Relaxed point defects in TeZnO4 (P21/c)

Each is one defect in a periodic cell, named by the atoms that it adds and removes. Nearby atoms may have rearranged, and its site needn't be the most stable one. Unless it was free, the lattice is the bulk crystal's, which may come from another functional.

Zn in place of one Te atom (O64Te15Zn17, charge -3, atomic moments summing to 0.9 μB), loosely relaxed in r2SCAN:
96
Lattice="-6.0943 0 9.298 -6.1599 -9.4194 -0.0437 6.1599 -9.4194 0.0437" pbc="T T T"
Zn -6.159 -9.418 -0.044
Te 0.001 -9.418 -0.001
Te 0.008 -4.702 0.006
Zn 3.175 -9.41 0.072
O -1.451 -15.139 0.847
O -1.423 -10.481 0.846
O -1.427 -5.776 0.836
O 1.418 -14.956 0.867
O 4.645 -10.522 0.947
O -4.659 -10.225 0.873
O 1.431 -10.238 0.87
O 1.419 -5.563 0.874
O -2.934 -7.897 1.447
O -0.125 -17.483 1.517
O -0.081 -12.825 1.479
O -2.931 -12.625 1.462
O -0.09 -8.119 1.485
O 3.192 -7.855 1.517
O -0.09 -3.449 1.494
O -2.976 -3.274 1.501
Zn -4.622 -11.661 2.173
Zn -4.653 -7.135 2.221
Te -1.485 -16.497 2.31
Te -1.522 -11.775 2.327
Zn 1.56 -11.781 2.349
Te -1.531 -7.062 2.325
Te -1.54 -2.327 2.279
Zn 1.568 -7.052 2.372
O -0.112 -15.598 3.227
O -2.946 -15.425 3.181
O -6.268 -10.999 3.194
O -0.101 -10.941 3.205
O -2.948 -10.721 3.179
O -0.107 -6.235 3.2
O -2.969 -6.026 3.169
O -2.991 -1.338 3.221
O -4.464 -13.287 3.77
O -1.615 -13.06 3.81
O -4.465 -8.594 3.77
O 1.687 -8.591 3.81
O -7.777 -8.377 3.766
O -1.608 -8.368 3.806
O -4.468 -3.889 3.771
O -1.613 -3.664 3.796
Zn -6.136 -9.445 4.567
Te -3.047 -9.418 4.648
Te -3.039 -4.705 4.645
Te -3.046 0.001 4.648
Te -3.055 -14.131 4.652
Zn 0.033 -14.128 4.67
Zn 0.043 -9.392 4.73
Zn 0.033 -4.708 4.67
O -4.481 -15.173 5.501
O -1.625 -14.947 5.526
O -4.485 -10.468 5.491
O 1.684 -10.459 5.531
O -7.78 -10.246 5.487
O -1.628 -10.243 5.527
O -4.479 -5.777 5.487
O -1.629 -5.549 5.527
O -9.263 -8.079 6.032
O -3.125 -12.81 6.129
O -5.986 -12.602 6.097
O -3.145 -8.116 6.118
O -5.993 -7.895 6.092
O 0.174 -7.838 6.103
O -3.148 -3.411 6.116
O -5.982 -3.238 6.069
Zn -7.662 -11.785 6.925
Zn -7.654 -7.055 6.948
Te -4.554 -16.509 7.018
Te -4.563 -11.774 6.972
Te -4.572 -7.062 6.97
Te -4.61 -2.339 6.986
Zn -1.441 -11.701 7.076
Zn -1.472 -7.175 7.124
O -3.118 -15.563 7.796
O -6.004 -15.388 7.803
O -9.286 -10.982 7.78
O -3.16 -10.939 7.85
O -6.005 -10.717 7.812
O -3.163 -6.212 7.834
O -6.012 -6.011 7.818
O -5.969 -1.353 7.78
O -7.512 -13.274 8.423
O -7.525 -8.598 8.427
O -1.435 -8.612 8.423
O -10.739 -8.314 8.35
O -7.511 -3.88 8.43
O -4.643 -3.697 8.449
O -4.667 -13.06 8.461
O -4.67 -8.355 8.451
Zn -9.269 -9.427 9.225
Te -6.102 -14.135 9.291
Zn -3.014 -14.127 9.319
Zn -3.014 -4.708 9.319

Te in place of one O atom (O63Te17Zn16, charge +2), loosely relaxed in r2SCAN:
96
Lattice="-6.0943 0 9.298 -6.1599 -9.4194 -0.0437 6.1599 -9.4194 0.0437" pbc="T T T"
Te -0.044 -14.12 0.039
Te 0.029 -9.38 0.031
Zn 3.04 -9.392 0.023
Zn 3.122 -13.925 0.058
Te 6.062 -9.439 0.065
Te -3.187 -7.805 0.142
Zn -3.238 -11.06 0.162
O 1.42 -10.307 0.838
O -1.374 -5.714 0.76
O 1.417 -5.477 0.846
O -1.617 -15.18 0.861
O 4.672 -10.498 0.877
O -1.481 -10.336 0.914
O -4.805 -10.178 0.892
O -4.028 -6.286 0.928
O -0.11 -17.507 1.454
O -0.143 -12.708 1.545
O -2.951 -12.466 1.463
O 0.069 -8.127 1.497
O 3.185 -7.951 1.518
O -0.084 -3.366 1.48
O -2.972 -3.195 1.488
Te -1.567 -16.467 2.281
Zn 1.589 -7.017 2.314
Te -1.527 -2.365 2.329
Te -1.48 -11.689 2.429
Zn 1.545 -11.733 2.365
Te -1.435 -7.056 2.419
Zn -4.65 -11.776 2.541
Zn -4.643 -6.904 2.752
O -0.183 -15.527 3.147
O -2.978 -15.417 3.202
O -6.299 -10.898 3.164
O -2.969 -10.693 3.218
O 3.207 -10.703 3.174
O -0.068 -10.853 3.269
O -0.04 -6.208 3.258
O -2.935 -6.005 3.321
O -4.415 -8.592 3.725
O -4.493 -13.308 3.78
O -1.621 -13.042 3.805
O 1.71 -8.547 3.802
O -7.746 -8.313 3.756
O -4.469 -3.847 3.78
O -1.612 -3.622 3.821
O -1.604 -8.393 3.894
Te -3.036 -14.081 4.635
Zn -6.124 -9.409 4.603
Zn 0.032 -9.421 4.649
Te 3.125 -9.401 4.622
Zn -6.151 -14.073 4.663
Zn 0.035 -14.073 4.674
Te -3.035 -9.406 4.723
Te -3.051 -4.674 4.68
O -4.452 -15.116 5.519
O -1.633 -14.904 5.539
O 1.675 -10.46 5.475
O -4.512 -10.435 5.488
O -7.797 -10.206 5.456
O -4.499 -5.743 5.486
O -1.639 -10.285 5.557
O -1.614 -5.452 5.585
O -5.963 -7.895 6.042
O 0.08 -7.949 6.017
O -3.169 -17.515 6.076
O -3.142 -12.774 6.085
O -5.977 -12.556 6.103
O -3.152 -8.081 6.136
O -3.152 -3.381 6.132
O -6.035 -3.17 6.059
Zn -7.606 -7.055 6.696
Te -4.683 -16.509 6.784
Zn -7.631 -11.782 6.86
Te -4.615 -2.325 6.871
Te -4.56 -11.734 7.003
Zn -1.514 -11.728 6.997
Te -4.59 -7.031 6.969
Zn -1.517 -7.03 6.973
O -9.319 -10.847 7.627
O -5.988 -15.464 7.674
O -5.995 -5.929 7.742
O -3.155 -10.843 7.821
O -6.071 -10.672 7.838
O -3.156 -6.22 7.822
O 0.164 -10.688 7.851
O -9.286 -6.511 7.889
O -4.769 -17.778 8.335
O -7.548 -13.272 8.442
O -4.568 -13.069 8.399
O -1.389 -8.577 8.448
O -7.442 -8.348 8.449
O -4.672 -8.338 8.434
O -7.501 -3.785 8.378
O -4.63 -3.535 8.451
Zn -3.044 -4.799 9.243
Te -6.097 -4.656 9.257

Te in place of one O atom (O63Te17Zn16, charge +4), loosely relaxed in r2SCAN:
96
Lattice="-6.0943 0 9.298 -6.1599 -9.4194 -0.0437 6.1599 -9.4194 0.0437" pbc="T T T"
O 1.43 -10.453 0.671
O -1.365 -5.806 0.768
O 1.458 -5.541 0.841
O -1.402 -15.261 0.883
O -1.427 -10.457 0.867
O 4.753 -10.519 0.87
O -4.689 -10.23 0.872
O 1.429 -14.856 0.989
O -2.853 -3.248 1.34
O -0.149 -12.86 1.394
O -2.934 -12.61 1.43
O 0.176 -8.308 1.464
O -6.289 -8.197 1.456
O 3.154 -8.023 1.49
O -0.064 -3.435 1.463
Zn 1.61 -12.82 2.152
Te -1.393 -7.282 2.199
Te -1.596 -16.601 2.304
Zn -4.601 -11.858 2.312
Te -1.532 -11.792 2.334
Te -4.536 -7.216 2.276
Zn 1.6 -6.884 2.28
Te -1.498 -2.405 2.314
Zn 1.408 -9.959 2.481
O -2.903 -15.484 3.142
O -6.094 -6.417 3.124
O -6.253 -10.996 3.168
O -0.09 -11.003 3.228
O -2.966 -10.741 3.183
O 3.213 -10.735 3.206
O -0.101 -6.365 3.156
O -3.138 -6.073 3.202
O -4.459 -13.416 3.73
O -1.585 -13.14 3.778
O -4.441 -8.586 3.76
O -7.735 -8.4 3.785
O -1.656 -3.754 3.76
O 1.736 -8.655 3.872
O -1.546 -8.486 3.923
O -4.508 -3.922 3.901
Te -3.032 -14.174 4.649
Zn 0.038 -4.819 4.602
Te -9.137 -9.487 4.689
Zn -6.097 -9.512 4.673
Te -2.961 -9.501 4.702
Te -3.046 -4.795 4.695
Zn -6.135 -4.718 4.792
Zn 0.021 -9.493 4.942
O -4.465 -10.518 5.436
O -4.45 -15.272 5.481
O -1.606 -15.053 5.474
O 1.719 -10.542 5.546
O -7.725 -10.341 5.502
O -4.486 -5.835 5.511
O -1.598 -5.644 5.484
O -1.612 -10.404 5.602
O -5.964 -12.698 6.041
O -3.129 -12.906 6.117
O -9.251 -8.191 6.128
O -3.124 -8.191 6.121
O -5.98 -7.972 6.103
O -3.116 -3.51 6.138
O -5.986 -3.223 6.102
O 0.199 -7.946 6.194
Zn -7.623 -11.923 6.87
Te -4.57 -11.847 6.921
Te -4.527 -16.535 6.983
Zn -1.487 -11.854 7.017
Zn -7.609 -7.079 6.956
Te -4.561 -7.123 6.975
Zn -1.484 -7.115 6.987
Te -4.545 -2.448 6.959
O -9.25 -11.058 7.74
O -6.052 -10.783 7.726
O -3.171 -11.02 7.808
O -3.128 -6.315 7.846
O -5.973 -6.054 7.797
O -5.943 -1.346 7.793
O -3.121 -15.698 7.868
O -5.974 -15.524 7.871
O -7.561 -13.399 8.357
O -4.678 -13.152 8.431
O -4.641 -8.459 8.403
O -7.468 -3.892 8.357
O -4.635 -3.689 8.448
O -7.563 -8.566 8.508
O -1.307 -8.63 8.462
O -10.766 -8.39 8.462
Zn -9.165 -9.684 9.09
Te -6.135 -14.178 9.226
Zn -2.937 -14.153 9.153
Te -6.09 -9.499 9.173
Zn -2.968 -9.501 9.168
Te -6.061 -0.1 9.248
Te -6.082 -4.737 9.271
Zn -3.018 -4.747 9.302

Te in place of one O atom (O63Te17Zn16, charge +6), loosely relaxed in r2SCAN:
96
Lattice="-6.0943 0 9.298 -6.1599 -9.4194 -0.0437 6.1599 -9.4194 0.0437" pbc="T T T"
O 1.401 -10.327 0.696
O -1.41 -15.249 0.895
O 4.749 -10.514 0.878
O -1.439 -10.444 0.88
O -4.705 -10.227 0.868
O -1.471 -5.88 0.884
O 1.439 -5.583 0.853
O 1.419 -14.907 0.966
O -2.839 -3.25 1.311
O -0.129 -12.855 1.386
O -2.934 -12.609 1.423
O -6.264 -8.19 1.42
O -0.013 -8.172 1.513
O 3.203 -8.014 1.482
O -0.071 -3.474 1.454
Zn 1.646 -13.01 2.101
Te -4.577 -7.315 2.162
Te -1.57 -16.576 2.324
Zn -4.601 -11.871 2.311
Te -1.529 -11.803 2.332
Zn 1.659 -6.98 2.263
Te -1.497 -2.411 2.305
Te -1.277 -7.01 2.435
Zn 1.438 -10.178 2.539
O -6.036 -6.442 3.106
O -2.965 -6.156 3.129
O -2.898 -15.488 3.163
O -6.248 -11.028 3.172
O -2.984 -10.751 3.187
O -2.931 -1.353 3.189
O -0.133 -11 3.274
O 0.096 -6.223 3.307
O -4.493 -8.605 3.715
O -1.617 -8.462 3.668
O -1.637 -3.781 3.749
O -4.422 -13.362 3.761
O -1.564 -13.151 3.771
O 1.724 -8.706 3.812
O -7.725 -8.413 3.77
O -4.462 -4.015 3.867
Te -3.013 -14.156 4.664
Zn -6.075 -14.093 4.672
Te -9.139 -9.485 4.684
Zn -6.132 -9.529 4.689
Te -3.027 -9.503 4.67
Te -2.999 -4.797 4.73
Zn -6.119 -4.732 4.785
Zn 0.05 -9.472 4.905
O -4.437 -15.218 5.521
O -1.591 -15.042 5.482
O -4.481 -10.5 5.457
O 1.714 -10.543 5.544
O -7.74 -10.331 5.524
O -4.458 -5.848 5.488
O -1.558 -5.667 5.485
O -1.603 -10.29 5.553
O -3.112 -12.862 6.132
O -5.969 -12.652 6.092
O -9.271 -8.167 6.086
O -3.129 -8.162 6.052
O -5.986 -7.964 6.09
O 0.184 -7.924 6.148
O -3.103 -3.501 6.133
O -5.999 -3.229 6.089
Zn -7.623 -11.871 6.927
Zn -7.632 -7.094 6.927
Te -4.551 -2.458 6.945
Te -4.543 -16.531 6.967
Te -4.56 -11.818 6.963
Zn -1.488 -11.843 6.985
Te -4.573 -7.122 6.966
Zn -1.487 -7.132 7.007
O -9.279 -11.067 7.75
O -3.135 -10.995 7.822
O -6.038 -10.755 7.767
O -3.134 -6.323 7.836
O -6.001 -6.069 7.809
O -5.975 -1.395 7.782
O -3.131 -15.731 7.877
O -5.989 -15.53 7.865
O -7.574 -13.396 8.357
O -4.673 -13.15 8.448
O -1.316 -8.641 8.45
O -10.794 -8.418 8.422
O -4.677 -8.41 8.43
O -7.485 -3.961 8.372
O -4.642 -3.721 8.433
O -7.618 -8.556 8.494
Zn -2.974 -14.173 9.11
Zn -9.182 -9.695 9.095
Te -6.153 -14.184 9.218
Zn -2.988 -9.453 9.18
Te -6.145 -9.441 9.195
Te -6.075 -0.131 9.213
Te -6.063 -4.756 9.264
Zn -3.021 -4.761 9.31

Te in place of one Zn atom (O64Te17Zn15, charge +4), loosely relaxed in r2SCAN:
96
Lattice="-6.0943 0 9.298 -6.1599 -9.4194 -0.0437 6.1599 -9.4194 0.0437" pbc="T T T"
Te 0.001 -14.132 -0.001
Zn 3.068 -14.096 0.029
Te -3.077 -9.419 -0.022
Te 0.001 -4.712 -0.001
Te 6.078 -9.409 0.066
O -1.43 -15.195 0.842
O -1.55 -10.398 0.814
O -1.464 -5.814 0.832
O 1.424 -14.948 0.894
O 4.731 -10.489 0.877
O 1.433 -10.284 0.887
O -4.614 -10.221 0.862
O 1.425 -5.535 0.865
O -2.994 -8.023 1.347
O -2.952 -12.584 1.431
O -6.216 -8.137 1.431
O -0.106 -8.128 1.413
O -0.117 -12.787 1.456
O 3.217 -7.917 1.498
O -0.09 -3.415 1.484
O -2.943 -3.19 1.461
Te -1.541 -16.476 2.333
Te -1.482 -7.052 2.33
Zn 1.583 -7.071 2.346
Te -1.529 -2.374 2.345
Zn -4.614 -11.883 2.401
Te -1.548 -11.832 2.391
Zn 1.553 -11.798 2.35
Zn -4.644 -7.002 2.368
O -6.25 -10.924 3.111
O -0.127 -10.902 3.135
O -2.958 -6.054 3.107
O -0.126 -15.646 3.21
O -2.966 -15.418 3.162
O -2.974 -10.724 3.159
O 3.199 -10.731 3.221
O -0.059 -6.245 3.194
O -1.618 -8.383 3.729
O -4.471 -13.308 3.791
O -1.6 -13.083 3.837
O -4.465 -8.579 3.754
O 1.68 -8.611 3.836
O -7.765 -8.365 3.766
O -4.462 -3.874 3.788
O -1.608 -3.664 3.827
Te -3.046 -14.13 4.648
Te -9.192 -9.423 4.601
Zn -6.126 -9.421 4.626
Zn -6.12 -4.722 4.637
Te -3.047 -4.711 4.649
Te -3.06 -9.418 4.652
Zn 0.034 -9.421 4.671
Zn 0.028 -4.701 4.661
O -4.492 -15.178 5.46
O -1.622 -14.953 5.507
O -4.487 -10.476 5.487
O -7.787 -10.263 5.5
O -1.613 -10.23 5.505
O -4.485 -5.759 5.471
O -1.631 -5.549 5.509
O 1.686 -10.459 5.613
O -3.127 -12.842 6.135
O -5.967 -12.615 6.088
O -9.278 -8.118 6.095
O -3.133 -8.11 6.119
O -6.002 -7.918 6.141
O -6.035 -3.178 6.103
O 0.195 -7.94 6.207
O -3.133 -3.368 6.191
Te -4.543 -16.429 6.907
Zn -7.608 -11.838 6.888
Zn -7.638 -6.96 6.852
Te -4.552 -11.785 6.964
Zn -1.516 -11.77 6.995
Te -4.565 -7.049 6.953
Zn -1.485 -7.044 6.99
Te -4.612 -2.373 6.965
O -5.975 -15.475 7.841
O -3.15 -10.924 7.842
O -6.036 -10.704 7.824
O -3.149 -6.234 7.835
O -6.002 -6.007 7.812
O -3.14 -15.678 7.866
O -9.26 -10.819 7.908
O -5.986 -1.295 7.885
O -7.515 -13.313 8.403
O -7.638 -8.62 8.39
O -10.702 -8.445 8.441
O -7.517 -3.886 8.433
O -4.662 -13.066 8.455
O -1.367 -8.557 8.453
O -4.664 -8.353 8.465
O -4.628 -3.608 8.466
Te -6.012 -9.43 9.276
Zn -3.014 -9.42 9.319
Zn -2.999 -4.746 9.311

Te in place of one Zn atom (O64Te17Zn15, charge +2), loosely relaxed in r2SCAN:
96
Lattice="-6.0943 0 9.298 -6.1599 -9.4194 -0.0437 6.1599 -9.4194 0.0437" pbc="T T T"
Te 0.001 -14.131 -0.001
Zn 3.075 -14.126 0.027
Te -3.075 -9.416 -0.021
Te 0.12 -9.413 0.002
Zn 3.082 -9.422 0.022
Te 6.043 -9.427 0.044
O -1.437 -15.178 0.847
O -1.371 -10.451 0.832
O -4.814 -10.263 0.841
O 1.42 -14.968 0.878
O 4.679 -10.489 0.881
O 1.479 -10.264 0.91
O -1.434 -5.783 0.853
O 1.429 -5.528 0.872
O -2.937 -12.546 1.416
O -6.264 -8.127 1.426
O -2.933 -7.901 1.447
O -0.087 -12.821 1.48
O -0.069 -8.114 1.475
O 3.217 -7.9 1.498
O -0.088 -3.406 1.48
O -2.94 -3.209 1.465
Te -1.533 -16.481 2.329
Zn -4.621 -7.014 2.347
Te -1.529 -2.374 2.339
Zn -4.611 -11.828 2.375
Te -1.512 -11.802 2.359
Zn 1.569 -11.802 2.367
Zn 1.582 -7.062 2.351
Te -1.475 -7.035 2.356
O -6.27 -10.937 3.145
O -2.949 -10.689 3.125
O -0.112 -15.653 3.205
O -2.959 -15.416 3.166
O -0.096 -10.936 3.189
O 3.203 -10.737 3.23
O -0.056 -6.217 3.22
O -2.947 -6.019 3.153
O -4.466 -8.587 3.749
O -4.464 -13.296 3.782
O -1.612 -13.079 3.816
O 1.696 -8.59 3.839
O -7.773 -8.36 3.778
O -1.6 -8.36 3.784
O -4.468 -3.886 3.776
O -1.606 -3.662 3.819
Zn -6.127 -14.113 4.634
Te -3.047 -14.13 4.649
Zn -6.126 -9.422 4.626
Te -3.051 -9.413 4.645
Zn -6.127 -4.729 4.622
Te -3.047 -4.712 4.648
Zn 0.034 -9.422 4.673
Te -3.042 -0.01 4.652
O -4.482 -15.181 5.483
O -1.63 -14.964 5.516
O -4.48 -10.482 5.476
O -7.787 -10.253 5.505
O -1.63 -10.253 5.502
O -4.487 -5.764 5.475
O -1.626 -5.54 5.516
O 1.668 -10.482 5.557
O -3.134 -12.845 6.132
O -5.982 -12.606 6.093
O -9.305 -8.152 6.129
O -3.136 -8.107 6.112
O -5.982 -7.907 6.109
O -3.145 -3.405 6.14
O -6.037 -3.204 6.077
O 0.163 -7.905 6.152
Te -4.582 -16.457 6.938
Zn -7.633 -11.828 6.907
Zn -7.642 -7.017 6.876
Te -4.615 -2.389 6.94
Te -4.56 -11.78 6.968
Zn -1.514 -11.782 6.988
Te -4.564 -7.048 6.958
Zn -1.502 -7.041 6.973
O -6.007 -15.438 7.816
O -9.318 -10.948 7.804
O -3.148 -10.941 7.843
O -5.986 -10.711 7.83
O -3.151 -6.212 7.83
O -6.005 -6.016 7.815
O -3.155 -15.716 7.882
O 0.14 -10.728 7.87
O -7.513 -13.293 8.42
O -7.431 -8.57 8.416
O -1.41 -8.578 8.432
O -10.884 -8.386 8.424
O -7.521 -3.896 8.425
O -4.66 -3.641 8.443
O -4.657 -13.082 8.45
O -4.609 -8.352 8.462
Te -6.093 -4.713 9.297
Zn -3.009 -4.716 9.311

Te in place of one Zn atom (O64Te17Zn15, charge +3, atomic moments summing to 0.9 μB), loosely relaxed in r2SCAN:
96
Lattice="-6.0943 0 9.298 -6.1599 -9.4194 -0.0437 6.1599 -9.4194 0.0437" pbc="T T T"
Te 0.001 -14.131 -0.001
Zn 3.072 -14.111 0.028
Te -3.077 -9.421 -0.022
Zn 3.081 -9.421 0.022
Te 0.002 -4.712 -0.001
Te 6.057 -9.415 0.053
O -1.434 -15.184 0.846
O -1.452 -10.431 0.826
O -1.448 -5.795 0.844
O 1.422 -14.957 0.888
O 4.704 -10.489 0.88
O 1.459 -10.277 0.899
O -4.724 -10.237 0.855
O 1.426 -5.531 0.87
O -2.945 -12.563 1.423
O -6.244 -8.129 1.427
O -0.089 -8.121 1.44
O -2.964 -7.952 1.403
O -0.101 -12.803 1.467
O 3.216 -7.908 1.499
O -0.089 -3.408 1.481
O -2.942 -3.201 1.463
Te -1.537 -16.478 2.331
Zn 1.581 -7.067 2.349
Te -1.48 -7.045 2.342
Te -1.531 -2.374 2.344
Zn -4.613 -11.862 2.389
Te -1.529 -11.817 2.375
Zn 1.561 -11.802 2.359
Zn -4.637 -7.005 2.363
O -6.259 -10.929 3.126
O -2.962 -10.707 3.141
O -2.954 -6.036 3.132
O -0.122 -15.647 3.21
O -2.964 -15.418 3.165
O -0.109 -10.921 3.165
O 3.201 -10.733 3.225
O -0.059 -6.233 3.207
O -4.468 -13.304 3.786
O -1.606 -13.082 3.825
O -4.466 -8.582 3.753
O 1.688 -8.6 3.837
O -7.769 -8.363 3.772
O -1.61 -8.373 3.757
O -4.464 -3.879 3.783
O -1.606 -3.663 3.824
Zn -6.129 -14.121 4.624
Te -3.047 -14.13 4.649
Te -9.196 -9.426 4.604
Zn -6.126 -9.421 4.627
Te -3.056 -9.416 4.649
Zn -6.123 -4.721 4.63
Te -3.047 -4.711 4.649
Zn 0.034 -9.421 4.671
O -4.486 -15.179 5.472
O -1.625 -14.957 5.511
O -4.484 -10.479 5.482
O -7.787 -10.259 5.501
O -1.621 -10.242 5.504
O -4.486 -5.76 5.473
O -1.629 -5.543 5.513
O 1.677 -10.469 5.584
O -3.129 -12.843 6.132
O -5.97 -12.614 6.088
O -9.291 -8.135 6.112
O -3.134 -8.108 6.116
O -5.993 -7.912 6.127
O -6.034 -3.189 6.091
O 0.177 -7.921 6.177
O -3.138 -3.386 6.166
Te -4.564 -16.443 6.922
Zn -7.615 -11.836 6.89
Zn -7.639 -6.98 6.863
Te -4.555 -11.784 6.965
Zn -1.514 -11.775 6.992
Te -4.562 -7.048 6.954
Zn -1.493 -7.04 6.982
Te -4.612 -2.378 6.955
O -5.992 -15.458 7.831
O -3.149 -10.934 7.842
O -6.007 -10.713 7.827
O -3.15 -6.222 7.834
O -6.003 -6.015 7.816
O -3.147 -15.699 7.874
O -9.288 -10.889 7.851
O -6.003 -1.302 7.857
O -7.514 -13.304 8.41
O -7.527 -8.604 8.397
O -1.392 -8.565 8.441
O -10.8 -8.412 8.428
O -7.518 -3.891 8.427
O -4.658 -13.077 8.451
O -4.637 -8.354 8.461
O -4.644 -3.627 8.453
Te -5.992 -9.426 9.288
Zn -3.004 -4.731 9.313
